Relaxed point defects in SrCa2Ti2O7 (Cmc21)

Each is one defect in a periodic cell, named by the atoms that it adds and removes. Nearby atoms may have rearranged, and its site needn't be the most stable one. Unless it was free, the lattice is the bulk crystal's, which may come from another functional.

Ti in place of one O atom (Ca16O55Sr8Ti17, charge +3, atomic moments summing to 0.9 μB), loosely relaxed in r2SCAN:
96
Lattice="0 11.0458 0 -9.7035 2.7615 -5.4715 -9.7035 -2.7615 5.4715" pbc="T T T"
Sr -9.663 4.119 -5.417
O -9.786 7.101 -5.373
O -7.938 10.947 -4.155
O -11.658 2.726 -4.062
O -11.529 5.501 -4.068
O -7.589 8.22 -4.107
O -11.58 10.998 -4.121
O -7.55 2.699 -4.006
O -7.72 5.468 -4.03
Ca -6.185 11.941 -3.061
O -13.56 4.315 -2.816
O -9.79 9.405 -2.811
Ti -11.799 9.605 -2.772
Ti -7.848 9.569 -2.781
Sr -9.746 12.336 -2.793
Ca -13.318 12.361 -2.805
Ti -11.669 4.129 -2.653
Ti -7.739 4.099 -2.66
Sr -9.709 6.85 -2.666
O -5.849 9.734 -2.681
O -9.613 3.878 -2.596
Ca -13.326 6.726 -2.647
Ca -6.153 6.829 -2.574
O -13.628 10.021 -2.589
O -5.723 4.336 -2.35
O -11.861 2.727 -1.385
O -11.865 8.256 -1.381
O -7.759 8.267 -1.377
O -7.903 11.057 -1.436
Ti -5.237 2.769 -1.345
O -11.515 5.483 -1.32
O -11.508 11.036 -1.349
O -7.907 5.489 -1.245
O -5.723 1.201 -0.335
O -15.526 3.847 -0.175
Ca -6.144 9.748 -0.182
Ca -15.814 1.442 -0.068
Ti -11.675 1.383 -0.06
O -9.614 1.643 -0.118
O -4.139 3.57 -0.099
O -13.625 6.543 -0.077
Ca -15.847 6.952 -0.057
Ca -3.612 7.066 -0.054
Ca -13.334 9.836 -0.086
Ti -7.739 1.429 -0.045
Ti -17.353 4.094 0.012
Ti -1.898 4.122 0.008
Ca -13.309 4.202 0.05
O -5.85 6.839 -0.023
O -15.537 9.363 0.03
Ti -17.451 9.671 -0.025
Sr -9.703 9.713 -0.032
Ti -1.978 9.66 0.011
O -13.564 1.204 0.112
Sr -9.728 4.226 0.091
Ti -11.786 6.962 0.053
Ti -7.829 7 0.06
O -9.787 7.161 0.092
O -3.894 9.537 0.107
Ca -3.451 1.246 0.233
Ca -6.197 4.637 0.352
O -11.672 2.829 1.306
O -7.547 2.856 1.273
O -2.417 5.474 1.344
O -11.512 0.056 1.402
O -7.71 0.088 1.357
O -11.565 5.599 1.441
O -12.097 8.371 1.374
O -7.58 8.392 1.351
O -7.915 5.654 1.472
Ca -13.174 1.53 2.495
Ti -11.589 -1.362 2.75
Ti -7.64 -1.334 2.741
Sr -9.668 1.399 2.734
Ti -11.672 4.148 2.73
O -13.595 4.261 2.672
O -5.829 4.438 2.747
O -9.776 9.464 2.657
Ca -6.109 1.317 2.819
O -9.714 3.977 2.77
Ti -7.745 4.137 2.78
Ca -13.314 6.736 2.758
Sr -9.713 6.896 2.783
Ca -6.141 6.852 2.803
O -13.846 -0.798 2.884
O -5.82 -1.086 2.969
O -11.523 -0.032 4.147
O -8.037 -0.016 4.133
O -11.857 2.718 4.106
O -7.635 2.727 4.088
O -11.602 5.506 4.125
O -7.894 5.506 4.13
O -11.873 8.287 4.079
O -7.64 8.281 4.106
Sr -9.718 4.148 5.456
O -9.717 7.065 5.454

Ti in place of one Sr atom (Ca16O56Sr7Ti17, charge +2), loosely relaxed in r2SCAN:
96
Lattice="0 11.0458 0 -9.7035 2.7615 -5.4715 -9.7035 -2.7615 5.4715" pbc="T T T"
O -11.486 5.491 -4.195
O -7.918 5.49 -4.195
O -11.466 10.981 -4.187
O -7.939 10.981 -4.187
O -11.821 2.685 -4.064
O -7.585 2.685 -4.065
O -11.834 8.225 -4.026
O -7.571 8.224 -4.026
O -13.581 4.431 -2.861
O -5.825 4.431 -2.86
Sr -9.702 1.451 -2.768
O -9.703 3.965 -2.793
Sr -9.703 6.857 -2.771
Ti -11.657 4.141 -2.661
Ti -7.75 4.14 -2.661
Ca -13.295 6.801 -2.744
Ca -6.111 6.801 -2.741
O -9.703 9.4 -2.726
Ti -11.639 9.703 -2.688
Ti -7.766 9.703 -2.688
O -13.522 10.016 -2.748
O -5.883 10.017 -2.747
Ca -13.297 12.365 -2.68
Ca -6.108 12.366 -2.681
O -11.589 5.638 -1.513
O -7.819 5.636 -1.512
O -11.365 11.152 -1.417
O -8.04 11.152 -1.416
O -11.907 2.821 -1.334
O -7.5 2.82 -1.333
O -17.115 5.649 -1.282
O -2.289 5.65 -1.282
O -11.875 8.36 -1.267
O -7.531 8.36 -1.267
O -13.595 1.027 -0.141
O -5.81 1.026 -0.141
O -9.703 7.145 -0.082
O -15.549 9.321 -0.09
O -3.856 9.322 -0.09
Ti -11.79 1.408 0.045
Ti -7.613 1.407 0.045
O -15.515 3.841 -0.039
O -3.891 3.843 -0.039
Ti -17.411 4.141 0.045
Ti -1.994 4.142 0.044
Ca -13.295 4.259 0.037
Ca -6.11 4.258 0.036
Ti -11.645 6.917 -0.034
Ti -7.761 6.917 -0.034
Sr -9.702 9.645 -0.015
Ti -17.426 9.676 0.02
Ti -1.979 9.676 0.02
O -13.517 6.582 0.136
O -5.889 6.581 0.133
Ca -13.325 9.72 0.082
Ca -6.08 9.718 0.083
Ca -15.812 1.479 0.156
Ca -3.593 1.481 0.156
O -9.703 2.18 0.203
Ca -15.749 6.976 0.243
Ca -3.657 6.977 0.243
Ti -9.702 3.952 0.873
O -11.174 5.131 1.091
O -8.23 5.132 1.093
O -11.451 -0.047 1.261
O -7.954 -0.048 1.261
O -12.04 2.652 1.475
O -7.365 2.651 1.475
O -11.739 8.113 1.482
O -7.666 8.112 1.482
O -13.572 -1.153 2.539
O -5.832 -1.152 2.539
O -13.622 4.618 2.555
O -5.783 4.618 2.553
O -9.702 3.67 2.667
Sr -9.704 6.949 2.703
Sr -9.702 1.209 2.751
Ti -11.889 4.129 2.811
Ti -7.515 4.128 2.811
O -9.702 9.497 2.761
Ti -11.69 9.642 2.762
Ti -7.714 9.642 2.763
Ca -13.349 1.205 2.869
Ca -6.058 1.205 2.87
Ca -13.368 6.944 2.859
Ca -6.036 6.945 2.861
O -11.466 5.601 3.91
O -7.938 5.6 3.91
O -11.559 0.057 4.02
O -7.846 0.056 4.02
O -11.872 8.38 4.178
O -7.532 8.379 4.178
O -9.703 1.629 5.365
Sr -9.703 4.16 5.424
O -9.702 7.106 5.405
Sr -9.702 -1.379 5.462

Ti in place of one Ca atom (Ca15O56Sr8Ti17, charge +2), loosely relaxed in r2SCAN:
96
Lattice="0 11.0458 0 -9.7035 2.7615 -5.4715 -9.7035 -2.7615 5.4715" pbc="T T T"
O -7.954 5.38 -4.239
O -7.869 11.028 -4.164
O -11.823 2.717 -4.065
O -11.473 5.483 -4.141
O -11.85 8.227 -4.065
O -11.469 11.028 -4.144
O -7.372 2.727 -4.024
O -7.498 8.166 -4.023
O -5.775 4.524 -3.107
O -13.585 9.969 -2.895
O -13.597 4.468 -2.847
O -5.826 9.939 -2.76
Sr -9.709 12.343 -2.796
O -9.675 3.838 -2.695
Ti -11.776 4.143 -2.716
Ti -7.838 4.11 -2.671
Sr -9.727 6.914 -2.72
O -9.717 9.478 -2.737
Ti -11.727 9.637 -2.72
Ti -7.709 9.655 -2.68
Ca -13.353 12.324 -2.728
Ca -13.329 6.816 -2.637
Ca -6.099 6.835 -2.592
Ca -6.078 12.302 -2.631
O -7.851 5.566 -1.465
O -11.491 5.518 -1.414
O -11.658 11.093 -1.371
O -7.916 11.121 -1.445
O -12.029 2.768 -1.322
O -7.432 2.854 -1.308
O -11.887 8.32 -1.334
O -7.599 8.376 -1.261
O -17.114 5.607 -1.246
O -16.974 11.415 -1.073
O -9.752 1.655 -0.097
O -3.893 3.822 -0.077
O -13.593 6.528 -0.071
O -5.832 6.632 -0.078
O -15.497 9.265 -0.125
O -3.846 9.391 -0.068
O -5.81 1.055 -0.04
Ti -11.543 1.422 -0.014
Ti -7.634 1.358 0.038
Ca -3.592 1.444 0.024
O -15.513 3.398 0.005
Ti -17.53 4.129 0.016
Ti -2.058 4.126 0.017
Sr -9.704 4.212 0.024
O -19.364 4.394 -0.001
Ti -11.724 6.884 0.036
O -9.709 7.087 -0.03
Sr -9.712 9.631 0.001
Ti -17.337 9.705 0.04
Ti -1.966 9.668 0.023
O -19.324 9.924 -0.028
O -14.069 1.032 0.116
Ca -13.335 4.183 0.134
Ti -7.72 6.922 0.082
Ca -3.608 7.016 0.068
Ca -6.083 9.726 0.087
Ca -13.325 9.793 0.102
Ca -6.106 4.258 0.172
Ca -15.788 7.007 0.15
Ti -15.739 1.588 0.494
O -7.973 -0.049 1.249
O -11.556 0.005 1.311
O -7.917 5.449 1.291
O -11.498 5.487 1.342
O -11.891 2.707 1.385
O -7.591 2.677 1.435
O -11.851 8.242 1.388
O -7.579 8.162 1.533
O -5.832 -1.004 2.449
O -5.825 4.443 2.601
O -13.567 -1.118 2.727
Ca -13.279 1.243 2.745
Sr -9.728 1.371 2.702
O -13.578 4.446 2.699
Sr -9.727 6.879 2.712
O -9.68 9.434 2.749
Ti -7.641 -1.341 2.816
Ca -6.103 1.304 2.789
O -9.683 3.9 2.762
Ti -11.701 4.13 2.781
Ti -7.706 4.146 2.795
Ca -13.304 6.811 2.839
Ca -6.061 6.793 2.845
Ti -11.662 9.649 2.762
O -7.94 0.191 3.929
O -7.894 5.651 3.996
O -11.478 0.028 4.072
O -11.851 2.786 4.142
O -11.479 5.539 4.077
O -11.81 8.318 4.131
Sr -9.711 -1.385 5.421
Sr -9.692 4.196 5.463
